Relaxed structures from a DFT study of the reaction Si-O + HF → Si-F + H-O of one molecule with one Si-O bond in organosilicate glass (SiCOH) with one methyl group to three Si (modelled as Si30C10O55H30)

They can include metastable forms, forms that only their symmetry keeps from distorting, and reference structures, such as a clean host or a free molecule. Many lattices were held, and may come from another functional. Learned potentials proposed many of the starting structures, and made any amorphous part.

A cell of the film with the gas or its products, at a minimum along the reaction's path (10 C, 1 F, 31 H, 55 O and 30 Si atoms), relaxed in r2SCAN+rVV10:
127
Lattice="11.9512 -0.0943 0.067 -0.0942 12.1278 0.0674 0.0664 0.0679 11.9111" pbc="T T T"
O 9.61 1.145 0.064
O 2.64 5.81 0.074
Si 2.785 2.301 0.165
Si 9.565 11.654 0.292
O 2.997 10.591 0.374
O 8.75 3.556 0.613
Si 8.377 5.136 0.595
C 7.915 10.915 0.589
O 3.502 1.011 0.831
O 9.79 5.998 0.768
H 8.01 9.863 0.874
O 1.832 2.967 1.271
O 0.386 6.715 1.268
H 7.361 11.448 1.367
O 11.505 4.159 1.454
O 10.592 11.412 1.548
Si 2.817 11.733 1.504
Si 11.076 5.681 1.729
H 6.288 5.027 1.827
O 1.228 11.933 1.757
C 7.244 5.542 1.974
H 7.045 6.618 2.017
O 11.569 1.687 2.109
Si 0.468 3.135 2.086
Si 11.813 0.105 2.285
H 7.661 5.229 2.937
H 4.716 11.035 2.913
H 4.407 2.521 3.016
H 9.755 8.515 3.01
C 3.638 11.165 3.043
H 5.4 1.076 3.232
O 10.605 5.859 3.261
H 3.215 10.185 3.295
H 8.738 10.947 3.331
H 11.484 8.395 3.364
H 6.105 2.673 3.486
H 10.671 9.945 3.493
C 5.198 2.072 3.626
O 0.854 3.553 3.589
C 10.551 8.88 3.668
H 5.415 5.975 3.765
H 8.219 0.371 3.856
H 3.455 11.832 3.89
O 11.636 11.937 3.938
H 7.11 11.052 4.012
C 8.139 11.419 4.111
O 2.716 5.002 4.732
H 4.769 7.295 4.736
C 5.22 6.299 4.789
Si 1.271 4.313 4.947
Si 10.561 5.61 4.867
O 10.797 1.967 5.157
O 9.638 4.322 5.219
Si 11.414 0.469 5.309
O 0.13 5.411 5.297
H 6.177 6.38 5.313
Si 4.774 2.116 5.414
Si 10.192 8.532 5.434
Si 4.083 5.132 5.622
O 9.933 6.915 5.587
O 3.315 1.464 5.768
Si 8.756 11.039 5.808
O 8.31 2.148 5.931
O 4.758 3.676 5.868
Si 9.745 2.891 5.975
O 8.91 9.413 5.987
O 0.835 0.656 6.09
O 10.236 11.666 6.109
O 1.39 3.25 6.159
O 5.856 1.292 6.297
O 11.483 8.925 6.338
H 4.478 8.91 6.43
Si 1.925 1.766 6.536
Si 7.365 1.202 6.864
O 7.749 11.771 6.871
H 4.275 10.564 7.026
O 3.675 5.677 7.085
C 4.447 9.526 7.333
O 10.241 3.069 7.501
O 1.667 9.127 7.741
Si 0.052 9.085 7.79
H 5.431 9.475 7.811
O 2.113 1.705 8.141
O 1.259 5.882 8.125
H 5.858 6.659 8.054
H 7.621 6.495 8.195
O 7.456 1.771 8.359
Si 2.847 5.949 8.418
Si 3.116 8.974 8.464
O 11.434 10.288 8.622
O 11.47 7.695 8.667
C 6.697 6.683 8.754
H 5.069 0.493 8.983
Si 10.686 3.582 8.965
O 10.741 5.201 8.975
O 3.261 7.42 8.953
Si 0.011 6.337 9.065
H 4.151 1.972 9.237
H 6.768 7.689 9.178
O 0.226 3.169 9.262
Si 1.131 1.844 9.428
O 0.137 0.589 9.488
O 6.404 3.941 9.477
C 4.983 1.381 9.618
Si 6.555 2.319 9.605
O 3.21 4.874 9.572
O 3.14 9.843 9.834
Si 11.611 11.102 10
O 9.65 3.07 10.075
Si 6.531 5.445 10.094
H 4.747 1.035 10.626
O 0.517 6.38 10.603
O 2.005 1.925 10.776
O 10.24 11.117 10.83
O 0.829 10.572 10.853
O 7.41 2.027 10.961
Si 3.763 5.018 11.096
O 7.838 5.591 11.06
O 5.224 5.706 11.062
Si 2.232 9.855 11.171
Si 8.906 2.478 11.382
F 10.21 8.381 11.55
H 7.396 11.03 11.576
O 3.927 3.516 11.694
O 1.942 8.365 11.71
Si 1.413 6.861 11.858
H 10.037 7.506 11.881

A cell of the film with the gas or its products, at a minimum along the reaction's path (10 C, 1 F, 31 H, 55 O and 30 Si atoms), relaxed in r2SCAN+rVV10:
127
Lattice="11.9512 -0.0943 0.067 -0.0942 12.1278 0.0674 0.0664 0.0679 11.9111" pbc="T T T"
Si 2.826 2.572 0.173
Si 1.614 7.153 0.331
Si 9.551 11.66 0.315
O 2.871 6.117 0.41
O 8.863 3.609 0.466
O 2.127 8.675 0.545
Si 8.444 5.181 0.586
C 7.921 10.874 0.61
O 3.526 1.261 0.809
O 9.755 6.101 0.949
H 8.029 9.829 0.915
O 1.845 3.173 1.286
Si 2.839 11.929 1.295
O 0.409 6.815 1.364
H 7.361 11.406 1.384
O 1.216 12.021 1.429
O 11.497 4.262 1.47
O 10.547 11.498 1.603
H 6.304 4.751 1.712
Si 11.081 5.777 1.812
C 7.176 5.385 1.906
O 11.621 1.749 2.035
H 6.835 6.423 1.965
Si 0.46 3.233 2.08
Si 11.885 0.167 2.178
H 4.606 11.021 2.763
C 3.525 11.176 2.821
H 7.593 5.105 2.881
H 3.053 10.19 2.917
H 4.339 2.393 3.032
H 9.796 8.469 3.128
H 5.318 0.931 3.214
O 10.709 5.884 3.379
H 8.417 10.664 3.395
H 6.046 2.517 3.47
H 11.521 8.44 3.51
C 5.135 1.925 3.619
O 0.806 3.599 3.603
H 10.63 9.949 3.627
H 3.289 11.749 3.722
O -0.029 12.017 3.745
H 8 0.151 3.845
C 10.56 8.877 3.799
H 6.873 10.877 4.238
C 7.913 11.219 4.189
H 5.374 6.28 4.354
O 2.795 4.854 4.774
O 10.757 1.801 4.897
Si 1.297 4.272 4.977
Si 10.651 5.574 4.974
Si 11.473 0.365 5.158
O 9.794 4.223 5.267
Si 4.774 1.968 5.418
O 0.238 5.429 5.394
C 5.139 6.319 5.423
H 4.663 7.282 5.629
Si 10.182 8.478 5.555
O 9.958 6.855 5.689
O 3.302 1.384 5.84
O 8.28 2.109 5.776
Si 9.788 2.705 5.831
Si 4.038 4.917 5.845
Si 8.739 10.957 5.818
O 10.278 11.497 5.835
O 4.872 3.528 5.867
H 6.081 6.272 5.976
O 0.792 0.577 6.083
O 1.325 3.144 6.132
O 8.883 9.342 6.105
O 5.882 1.107 6.24
H 4.223 9.673 6.394
O 11.449 8.873 6.495
Si 1.878 1.683 6.553
Si 7.394 1.202 6.81
O 7.911 11.814 6.947
O 10.342 2.503 7.345
O 3.329 4.985 7.305
C 4.301 9.924 7.457
H 4.085 10.994 7.554
H 5.337 9.76 7.772
Si -0.006 9.166 7.934
O 1.605 9.159 7.935
O 2.032 1.627 8.163
O 7.409 1.933 8.243
O 10.245 4.881 8.182
H 7.611 6.747 8.157
H 5.859 7.005 8.216
O 3.444 7.345 8.336
O 1.136 5.986 8.446
Si 2.76 5.889 8.486
Si 3.123 8.936 8.454
O 11.433 10.465 8.644
H 4.853 0.949 8.722
Si 10.58 3.369 8.696
H 9.748 5.435 8.796
C 6.762 6.938 8.825
O 11.364 7.843 8.922
O 0.149 3.191 9.135
H 4.114 2.465 9.225
H 6.924 7.913 9.298
O 6.473 4.166 9.414
C 4.892 1.743 9.473
Si 1.128 1.947 9.475
Si 6.542 2.53 9.497
Si 0.198 6.715 9.539
O 0.259 0.636 9.837
O 9.621 2.966 9.915
O 3.146 5.192 9.88
O 3.227 9.31 10.032
Si 6.624 5.637 10.11
Si 11.701 11.116 10.103
H 4.662 1.288 10.44
F 11.134 5.678 10.387
O 2.072 2.308 10.731
O 1.154 7.24 10.715
O 0.917 10.362 10.77
O 7.35 2.158 10.868
O 7.967 5.708 11.031
O 10.339 11.021 10.953
O 5.351 5.915 11.119
Si 8.885 2.499 11.273
Si 3.873 5.301 11.313
Si 2.367 9.863 11.276
H 7.391 10.968 11.603
O 4.02 3.777 11.848
O 9.576 1.19 11.882
O 3.218 11.066 11.916

A cell of the film after the reaction (10 C, 1 F, 31 H, 55 O and 30 Si atoms), relaxed in r2SCAN+rVV10:
127
Lattice="11.9512 -0.0943 0.067 -0.0942 12.1278 0.0674 0.0664 0.0679 11.9111" pbc="T T T"
Si 2.798 2.504 0.227
Si 1.612 7.065 0.202
Si 9.584 11.869 0.238
O 2.805 5.969 0.391
O 2.238 8.542 0.434
O 8.911 3.664 0.517
C 7.847 11.33 0.471
Si 8.437 5.222 0.637
H 7.816 10.293 0.822
O 3.458 1.197 0.912
O 9.739 6.166 0.955
H 7.322 11.958 1.197
O 1.819 3.155 1.317
O 0.401 6.856 1.269
Si 2.729 11.87 1.35
O 11.499 4.306 1.488
O 1.113 12.03 1.498
O 10.439 11.65 1.618
H 6.338 4.744 1.81
Si 11.092 5.835 1.762
C 7.206 5.385 1.996
Si 0.455 3.297 2.133
H 6.852 6.417 2.08
Si 11.799 0.235 2.245
O 11.593 1.826 2.164
H 4.464 10.853 2.773
H 4.527 2.079 2.869
H 2.88 10.092 2.942
C 3.393 11.057 2.854
H 7.644 5.091 2.957
H 9.772 8.577 3.111
O 10.764 5.97 3.349
H 5.409 0.627 3.36
H 8.511 10.806 3.359
H 6.183 2.212 3.461
H 11.484 8.485 3.54
C 5.235 1.676 3.596
O 0.803 3.729 3.647
H 10.634 10.014 3.679
H 7.99 0.243 3.839
C 10.528 8.94 3.815
H 3.201 11.626 3.769
O 11.795 11.966 3.88
H 6.92 10.909 4.129
C 7.943 11.303 4.148
H 5.247 6.424 4.196
O 2.601 5.159 4.916
Si 10.493 5.624 4.895
O 10.695 1.898 4.962
O 9.587 4.292 5.129
Si 1.197 4.38 5.061
Si 11.39 0.448 5.226
Si 4.716 1.994 5.323
C 5.123 6.404 5.283
O 4.727 3.606 5.492
O -0.009 5.387 5.537
Si 10.091 8.51 5.55
O 9.783 6.888 5.614
H 4.717 7.37 5.598
O 3.229 1.436 5.734
H 6.113 6.287 5.734
O 8.192 2.144 5.785
Si 9.662 2.815 5.807
Si 4.008 5.03 5.757
Si 8.675 11.025 5.819
O 10.2 11.602 5.948
O 0.721 0.685 6.133
O 8.816 9.409 6.089
O 1.325 3.236 6.193
O 5.764 1.284 6.347
H 4.052 9.608 6.269
O 11.357 8.782 6.524
Si 1.869 1.749 6.552
Si 7.303 1.258 6.835
O 7.762 11.847 6.909
O 10.206 2.829 7.331
O 3.586 4.999 7.322
C 4.2 9.873 7.32
H 11.294 5.209 7.415
H 3.991 10.944 7.421
H 5.254 9.712 7.57
O 1.557 9.008 7.9
Si 11.896 8.89 8.032
H 5.9 6.788 8.128
O 2.124 1.655 8.15
O 7.422 1.949 8.28
O 10.885 5.103 8.3
H 7.666 6.663 8.284
O 1.288 5.859 8.383
O 3.516 7.331 8.433
Si 3.091 8.902 8.415
Si 2.903 5.839 8.503
Si 10.684 3.506 8.716
O 11.369 10.264 8.707
C 6.732 6.832 8.832
O 11.356 7.619 8.895
H 5.157 0.559 9.172
H 4.207 2.044 9.2
O 0.125 2.979 9.16
H 6.771 7.843 9.25
Si 1.193 1.813 9.479
O 6.416 4.096 9.533
Si 0.182 6.434 9.451
Si 6.592 2.474 9.592
O 0.429 0.428 9.744
C 5.034 1.521 9.682
O 9.597 3.344 9.873
O 3.242 5.067 9.867
O 3.211 9.441 9.941
Si 11.7 10.98 10.117
Si 6.592 5.592 10.173
F 11.362 5.414 10.588
O 1.19 7.12 10.578
H 4.769 1.301 10.718
O 2.072 2.207 10.772
O 0.834 10.186 10.845
O 7.521 2.147 10.893
O 10.341 11.062 10.971
O 7.919 5.72 11.1
Si 9.021 2.657 11.229
O 5.335 5.866 11.207
Si 2.351 9.808 11.249
Si 3.877 5.194 11.34
H 7.368 11.453 11.436
O 9.899 1.381 11.669
O 4.024 3.672 11.888
O 3.093 11.05 11.943

A cell of the film after the gas was taken out (10 C, 30 H, 55 O and 30 Si atoms), relaxed in r2SCAN+rVV10:
125
Lattice="11.9512 -0.0943 0.067 -0.0942 12.1278 0.0674 0.0664 0.0679 11.9111" pbc="T T T"
O 2.664 5.802 0.113
Si 2.813 2.306 0.19
Si 9.587 11.674 0.288
O 3.035 10.572 0.405
O 8.813 3.538 0.604
Si 8.429 5.125 0.616
C 7.906 11.002 0.582
O 3.532 0.998 0.821
O 9.806 5.994 0.813
H 7.945 9.96 0.914
O 1.895 2.956 1.332
O 0.407 6.772 1.266
H 7.368 11.586 1.334
O 11.597 4.208 1.466
Si 2.815 11.739 1.504
O 10.568 11.46 1.583
Si 11.105 5.72 1.732
O 1.215 11.956 1.681
H 6.329 4.911 1.837
C 7.267 5.455 1.997
O 11.586 1.727 2.107
Si 0.513 3.162 2.111
H 7.031 6.521 2.069
Si 11.829 0.146 2.275
H 7.696 5.132 2.952
H 9.808 8.531 3.047
H 4.643 11.047 3.005
H 4.328 2.535 3.066
C 3.562 11.193 3.087
H 5.34 1.093 3.218
O 10.687 5.887 3.285
H 3.115 10.224 3.341
H 8.703 10.9 3.341
H 11.537 8.425 3.406
H 6.042 2.691 3.478
H 10.708 9.969 3.548
C 5.145 2.08 3.638
O 0.884 3.548 3.627
C 10.598 8.9 3.709
H 5.512 5.884 3.813
H 8.178 0.323 3.864
H 3.355 11.878 3.913
O 11.713 11.965 3.926
H 7.089 10.992 4.059
C 8.115 11.373 4.129
H 4.84 7.238 4.72
O 2.752 4.986 4.775
C 5.284 6.243 4.819
Si 10.607 5.611 4.879
Si 1.304 4.301 4.987
O 10.825 1.963 5.152
O 9.668 4.323 5.197
Si 11.448 0.47 5.3
O 0.162 5.393 5.346
Si 4.783 2.091 5.44
H 6.227 6.337 5.368
Si 10.232 8.528 5.469
O 9.978 6.911 5.612
Si 4.125 5.106 5.659
O 3.339 1.426 5.835
Si 8.779 11.022 5.816
O 8.34 2.149 5.925
O 4.777 3.642 5.923
Si 9.774 2.896 5.96
O 8.944 9.4 6.021
O 0.847 0.643 6.113
O 10.267 11.646 6.064
O 1.427 3.232 6.196
O 5.896 1.255 6.27
H 4.509 8.912 6.422
O 11.521 8.918 6.379
Si 1.94 1.742 6.579
Si 7.398 1.201 6.859
O 7.803 11.775 6.892
H 4.308 10.574 7
O 3.728 5.673 7.115
C 4.489 9.541 7.318
O 10.278 3.089 7.48
Si 0.099 9.112 7.823
O 1.713 9.165 7.777
H 5.478 9.498 7.783
O 1.304 5.927 8.123
H 5.899 6.637 8.067
O 2.097 1.664 8.188
O 7.465 1.788 8.348
H 7.663 6.538 8.25
Si 2.889 5.969 8.436
Si 3.175 8.995 8.472
O 11.47 10.329 8.631
O 11.525 7.742 8.743
C 6.719 6.692 8.787
H 5.058 0.535 8.945
Si 10.709 3.616 8.942
O 10.784 5.234 8.939
O 3.317 7.44 8.957
Si 0.057 6.357 9.076
H 6.74 7.701 9.21
H 4.162 2.011 9.285
O 0.238 3.188 9.268
Si 1.121 1.856 9.472
O 6.414 3.951 9.489
O 0.102 0.618 9.582
C 4.998 1.396 9.619
Si 6.573 2.33 9.604
O 3.222 4.896 9.601
O 3.229 9.858 9.848
O 9.647 3.123 10.033
Si 11.648 11.103 10.033
Si 6.558 5.448 10.123
H 4.781 1.012 10.618
O 0.56 6.36 10.614
O 2.001 1.957 10.812
O 0.901 10.571 10.834
O 10.295 11 10.902
O 7.444 2.031 10.951
Si 3.788 5.023 11.121
O 7.861 5.572 11.086
O 5.246 5.713 11.086
Si 2.301 9.851 11.17
Si 8.945 2.495 11.345
H 7.397 11.108 11.563
O 3.955 3.516 11.706
O 1.991 8.356 11.678
O 9.755 1.213 11.86
Si 1.447 6.86 11.87
